Relaxed structures: P21 Te2O5(001) on P42/m La2Pd2O5(110)

2 cells of Te2O5(001) on 1 of La2Pd2O5(110), with [100] along [001]; the film is strained by +4.5% and +0.9% in the plane and −2.1% along its normal. The learned potential PET-MAD placed the film on the substrate, for up to three pairs of terminations. DFT then relaxed up to 6 Å on each side of the interface, with the rest of the substrate held and the rest of the film rigid, and the same atoms of each slab alone.

The interface (20 La, 110 O, 20 Pd and 24 Te atoms), relaxed in r2SCAN+rVV10:
174
Lattice="5.6108 0 0 0 9.4439 0 0 0 60.48" pbc="T T F"
O 1.453 3.623 7.13
O 4.158 3.625 7.13
La 5.61 8.304 7.284
Pd 2.804 5.053 7.523
O 1.409 6.567 7.908
O 4.201 6.567 7.905
La 2.806 1.966 8.158
Pd 0 3.375 8.461
O 1.38 9.398 8.658
O 4.235 9.397 8.667
Pd 5.609 6.077 9.309
La 2.805 7.661 9.619
O 1.378 2.851 9.911
O 4.235 2.854 9.911
Pd 2.804 4.278 10.29
La 0.001 0.751 10.58
O 1.435 5.715 10.729
O 4.174 5.717 10.728
O 1.434 8.496 11.699
O 4.178 8.498 11.701
La -0.001 3.983 11.847
Pd 2.805 0.453 12.227
O 1.36 1.863 12.61
O 4.251 1.863 12.61
La 2.805 6.471 12.836
Pd 0 8.094 13.123
O 1.403 4.722 13.576
O 4.208 4.722 13.576
Pd 0 1.349 14.029
La 2.805 2.973 14.316
O 1.36 7.581 14.542
O 4.251 7.581 14.542
Pd 2.805 8.991 14.926
La 0 5.462 15.325
O 1.445 0.966 15.439
O 4.165 0.966 15.439
O 1.445 3.756 16.435
O 4.165 3.756 16.435
La 0 8.704 16.55
Pd 2.805 5.175 16.949
O 1.36 6.585 17.332
O 4.251 6.585 17.332
La 2.805 1.748 17.558
Pd 0 3.372 17.845
O 1.403 0 18.298
O 4.208 0 18.298
Pd 0 6.072 18.751
La 2.805 7.695 19.038
O 1.36 2.859 19.264
O 4.251 2.859 19.264
Pd 2.805 4.269 19.648
La 0 0.74 20.047
O 1.445 5.688 20.161
O 4.165 5.688 20.161
O 1.445 8.478 21.157
O 4.165 8.478 21.157
La 0 3.982 21.272
Pd 2.805 0.453 21.671
O 1.36 1.863 22.054
O 4.251 1.863 22.054
La 2.805 6.471 22.28
Pd 0 8.094 22.567
O 1.403 4.722 23.02
O 4.208 4.722 23.02
Pd 0 1.349 23.473
La 2.805 2.973 23.76
O 1.36 7.581 23.986
O 4.251 7.581 23.986
Pd 2.805 8.991 24.37
La 0 5.478 24.764
O 1.438 0.956 24.887
O 4.171 0.953 24.878
O 1.455 3.793 25.845
O 4.155 3.782 25.836
La 0.018 8.693 26.043
Pd 2.817 5.198 26.389
O 1.382 6.609 26.825
O 4.282 6.579 26.853
La 2.77 1.717 26.974
Pd 5.606 3.406 27.223
O 4.263 0.044 27.755
O 1.355 0.009 27.873
Pd 0.07 6.065 28.28
La 2.86 7.72 28.494
O 4.212 2.836 28.56
O 1.363 2.867 28.596
Pd 2.814 4.226 29.021
La 5.522 1.157 29.428
O 4.228 5.554 29.646
O 1.603 5.762 29.574
O 3.108 0.643 30.16
O 3.45 7.61 31.022
Te 3.105 5.739 31.388
Te 2.572 9.364 31.788
O 1.624 1.705 32.528
O 4.25 0.64 32.56
O 1.608 6.359 32.703
O 4.48 5.839 32.842
O 3.057 3.736 33.583
O 0.245 3.733 33.665
O 0.244 8.375 33.739
O 3.015 8.336 33.756
Te 1.64 2.515 34.211
Te 4.475 0.107 34.439
Te 1.556 7.106 34.401
Te 4.436 4.827 34.453
O 0.223 1.357 34.97
O 3.053 1.355 34.997
O 0.191 6.013 35.211
O 3.005 6.036 35.191
O 1.719 3.372 35.925
O 1.689 8.146 35.99
O 4.42 3.939 36.111
O 4.423 8.756 36.135
Te 3.016 3.035 37.317
Te 3.016 7.757 37.317
O 2.659 0.002 38.102
O 2.659 4.724 38.102
O 1.239 2.402 38.237
O 1.239 7.124 38.237
Te 0.946 0.721 39.021
Te 0.946 5.443 39.021
O 5.098 1.706 40.183
O 5.098 6.428 40.183
O 2.224 1.153 40.385
O 2.224 5.875 40.385
O 0.891 3.817 41.197
O 3.682 3.779 41.225
O 0.891 8.539 41.197
O 3.682 8.501 41.225
Te 5.074 2.563 41.829
Te 5.074 7.285 41.829
Te 2.306 0.192 42.032
Te 2.306 4.914 42.032
O 3.678 1.423 42.623
O 3.678 6.144 42.623
O 0.887 1.454 42.696
O 0.887 6.176 42.696
O 5.124 3.545 43.47
O 5.124 8.267 43.47
O 2.325 3.988 43.666
O 2.325 8.71 43.666
Te 0.855 3.035 44.786
Te 0.855 7.757 44.786
O 0.498 0.002 45.57
O 0.498 4.724 45.57
O 4.689 2.402 45.706
O 4.689 7.124 45.706
Te 4.396 0.721 46.49
Te 4.396 5.443 46.49
O 2.937 1.706 47.652
O 2.937 6.428 47.652
O 0.091 1.141 47.848
O 0.091 5.862 47.848
O 1.551 3.752 48.727
O 4.358 3.774 48.699
O 1.551 8.473 48.727
O 4.358 8.496 48.699
Te 2.94 2.514 49.353
Te 2.94 7.236 49.353
Te 0.165 0.175 49.507
Te 0.165 4.897 49.507
O 1.532 1.386 50.144
O 1.532 6.108 50.144
O 4.361 1.393 50.187
O 4.361 6.115 50.187
O 2.956 3.426 51.055
O 2.956 8.148 51.055
O 0.188 4.04 51.206
O 0.188 8.762 51.206
Te 4.397 3.283 52.378
Te 4.397 8.005 52.378
O 3.931 0.021 53.307
O 3.931 4.743 53.307

The strained slab of P21 Te2O5(001) alone (60 O and 24 Te atoms), relaxed in r2SCAN+rVV10:
84
Lattice="5.6108 0 0 0 9.4439 0 0 0 35.84" pbc="T T F"
O 3.515 2.488 6.608
O 3.515 7.21 6.608
Te 3.033 0.984 7.432
Te 3.033 5.706 7.432
O 1.638 1.645 8.65
O 1.638 6.368 8.65
O 4.466 1.029 8.754
O 4.465 5.751 8.754
O 3.052 3.734 9.643
O 3.052 8.456 9.643
O 0.261 3.707 9.7
O 0.261 8.429 9.7
Te 1.646 2.522 10.327
Te 1.646 7.244 10.327
Te 4.475 0.136 10.452
Te 4.475 4.858 10.452
O 0.269 1.351 11.087
O 3.07 1.398 11.117
O 0.269 6.073 11.086
O 3.07 6.119 11.117
O 1.738 3.461 11.985
O 1.738 8.184 11.985
O 4.455 4.038 12.142
O 4.455 8.761 12.142
Te 3.053 3.09 13.339
Te 3.053 7.812 13.339
O 2.696 0.058 14.124
O 2.696 4.779 14.124
O 1.276 2.458 14.259
O 1.276 7.18 14.259
Te 0.983 0.777 15.043
Te 0.983 5.499 15.043
O 5.134 1.762 16.205
O 5.134 6.484 16.205
O 2.26 1.208 16.407
O 2.26 5.931 16.407
O 3.718 3.834 17.247
O 0.927 3.872 17.219
O 0.927 8.594 17.219
O 3.718 8.556 17.247
Te 5.11 2.618 17.851
Te 5.11 7.34 17.851
Te 2.342 0.248 18.054
Te 2.342 4.97 18.054
O 3.714 1.478 18.645
O 3.714 6.2 18.645
O 0.924 1.51 18.718
O 0.924 6.231 18.718
O 5.16 3.6 19.492
O 5.16 8.322 19.492
O 2.361 4.044 19.688
O 2.361 8.766 19.688
Te 0.892 3.09 20.808
Te 0.892 7.812 20.808
O 0.535 0.058 21.592
O 0.535 4.779 21.592
O 4.726 2.458 21.728
O 4.726 7.18 21.728
Te 4.433 0.777 22.512
Te 4.433 5.499 22.512
O 2.973 1.762 23.674
O 2.973 6.484 23.674
O 0.127 1.196 23.87
O 0.127 5.918 23.87
O 1.587 3.807 24.749
O 4.394 3.83 24.721
O 1.587 8.529 24.749
O 4.394 8.552 24.721
Te 2.977 2.57 25.375
Te 2.977 7.292 25.375
Te 0.202 0.231 25.529
Te 0.202 4.953 25.529
O 1.568 1.441 26.166
O 4.398 1.448 26.209
O 1.568 6.163 26.166
O 4.398 6.17 26.209
O 2.992 3.481 27.077
O 2.992 8.203 27.077
O 0.225 4.096 27.227
O 0.225 8.818 27.227
Te 4.433 3.339 28.4
Te 4.433 8.061 28.4
O 3.968 0.077 29.329
O 3.968 4.798 29.329

The interface (20 La, 110 O, 20 Pd and 24 Te atoms), relaxed in r2SCAN+rVV10:
174
Lattice="5.6108 0 0 0 9.4439 0 0 0 60.48" pbc="T T F"
La 5.61 5.403 6.601
O 1.379 3.662 7.213
O 4.235 3.664 7.211
Pd 2.806 5.02 7.705
O 1.386 6.418 8.109
O 4.229 6.42 8.107
La 2.805 1.714 8.443
Pd 0 3.331 8.698
O 1.459 0.063 9.121
O 4.153 0.066 9.126
Pd 5.61 6.051 9.589
La 2.808 7.794 9.757
O 1.374 2.885 10.104
O 4.239 2.888 10.103
Pd 2.805 4.304 10.471
La 0.002 0.679 10.768
O 1.433 5.707 10.972
O 4.176 5.708 10.972
O 1.452 8.47 11.969
O 4.162 8.474 11.969
La 5.61 3.951 12.093
Pd 2.805 0.453 12.47
O 1.36 1.863 12.854
O 4.251 1.863 12.854
La 2.805 6.471 13.08
Pd 0 8.094 13.367
O 1.403 4.722 13.82
O 4.208 4.722 13.82
Pd 0 1.349 14.273
La 2.805 2.973 14.56
O 1.36 7.581 14.786
O 4.251 7.581 14.786
Pd 2.805 8.991 15.169
La 0 5.462 15.568
O 1.445 0.966 15.683
O 4.165 0.966 15.683
O 1.445 3.756 16.679
O 4.165 3.756 16.679
La 0 8.704 16.793
Pd 2.805 5.175 17.192
O 1.36 6.585 17.576
O 4.251 6.585 17.576
La 2.805 1.748 17.801
Pd 0 3.372 18.089
O 1.403 0 18.542
O 4.208 0 18.542
Pd 0 6.072 18.995
La 2.805 7.695 19.282
O 1.36 2.859 19.508
O 4.251 2.859 19.508
Pd 2.805 4.269 19.891
La 0 0.74 20.29
O 1.445 5.688 20.404
O 4.165 5.688 20.404
O 1.445 8.478 21.401
O 4.165 8.478 21.401
La 0 3.982 21.515
Pd 2.805 0.453 21.914
O 1.36 1.863 22.298
O 4.251 1.863 22.298
La 2.805 6.471 22.523
Pd 0 8.094 22.811
O 1.403 4.722 23.264
O 4.208 4.722 23.264
Pd 0 1.349 23.717
La 2.805 2.973 24.004
O 1.36 7.581 24.23
O 4.251 7.581 24.23
Pd 2.805 8.991 24.613
La 0.002 5.514 24.997
O 1.445 0.964 25.12
O 4.161 0.97 25.112
O 4.157 3.81 26.049
O 1.459 3.779 26.074
La 5.603 8.744 26.343
Pd 2.795 5.172 26.661
O 1.319 6.531 27.125
O 4.255 6.543 27.113
La 2.769 1.674 27.335
Pd 5.593 3.473 27.418
O 4.128 9.399 27.916
O 1.431 9.396 27.991
Pd 5.585 6.05 28.582
La 2.806 7.779 28.683
O 4.197 3.086 28.772
O 1.287 3.008 28.907
Pd 2.726 4.349 29.363
O 1.314 5.604 30.066
O 4.191 5.567 30.092
La 5.443 3.484 30.639
O 3.39 1.858 30.773
O 3.153 7.938 31.189
Te 2.872 6.231 31.844
Te 2.637 0.858 32.087
O 1.495 2.342 32.903
O 4.2 1.4 33.131
O 1.461 6.91 33.134
O 4.316 6.394 33.217
O 2.93 4.307 34.043
O 0.094 4.291 34.063
O 0.121 8.985 34.168
O 2.896 8.967 34.154
Te 1.506 3.106 34.701
Te 1.463 7.748 34.801
Te 4.34 0.686 34.929
Te 4.312 5.443 34.887
O 0.104 1.94 35.451
O 2.903 1.938 35.486
O 0.096 6.616 35.595
O 2.895 6.659 35.599
O 1.582 4.017 36.394
O 1.569 8.75 36.425
O 4.288 4.558 36.552
O 4.303 9.328 36.625
Te 2.872 3.648 37.777
Te 2.872 8.37 37.777
O 2.515 0.616 38.562
O 2.515 5.338 38.562
O 1.096 3.016 38.697
O 1.096 7.738 38.697
Te 0.802 1.335 39.482
Te 0.802 6.057 39.482
O 4.954 2.32 40.643
O 4.954 7.042 40.643
O 2.08 1.767 40.846
O 2.08 6.489 40.846
O 0.747 4.43 41.657
O 3.538 4.393 41.686
O 3.538 9.115 41.686
O 0.747 9.152 41.657
Te 4.93 3.176 42.29
Te 4.93 7.898 42.29
Te 2.162 0.806 42.492
Te 2.162 5.528 42.492
O 3.534 2.036 43.083
O 3.534 6.758 43.083
O 0.743 2.068 43.156
O 0.743 6.79 43.156
O 4.98 4.158 43.93
O 4.98 8.88 43.93
O 2.181 4.602 44.126
O 2.181 9.324 44.126
Te 0.711 3.648 45.246
Te 0.711 8.37 45.246
O 0.354 0.616 46.031
O 0.354 5.338 46.031
O 4.545 3.016 46.166
O 4.545 7.738 46.166
Te 4.252 1.335 46.95
Te 4.252 6.057 46.95
O 2.793 2.32 48.112
O 2.793 7.042 48.112
O 5.558 1.754 48.308
O 5.558 6.476 48.308
O 1.407 4.365 49.187
O 4.214 4.388 49.159
O 1.407 9.087 49.187
O 4.214 9.11 49.159
Te 2.796 3.128 49.813
Te 2.796 7.85 49.813
Te 0.021 0.789 49.967
Te 0.021 5.511 49.967
O 1.388 2 50.604
O 4.217 2.006 50.647
O 1.388 6.722 50.604
O 4.217 6.728 50.647
O 2.812 4.039 51.516
O 2.812 8.761 51.516
O 0.044 4.654 51.666
O 0.044 9.376 51.666
Te 4.253 3.897 52.839
Te 4.253 8.619 52.839
O 3.788 0.635 53.767
O 3.788 5.357 53.767
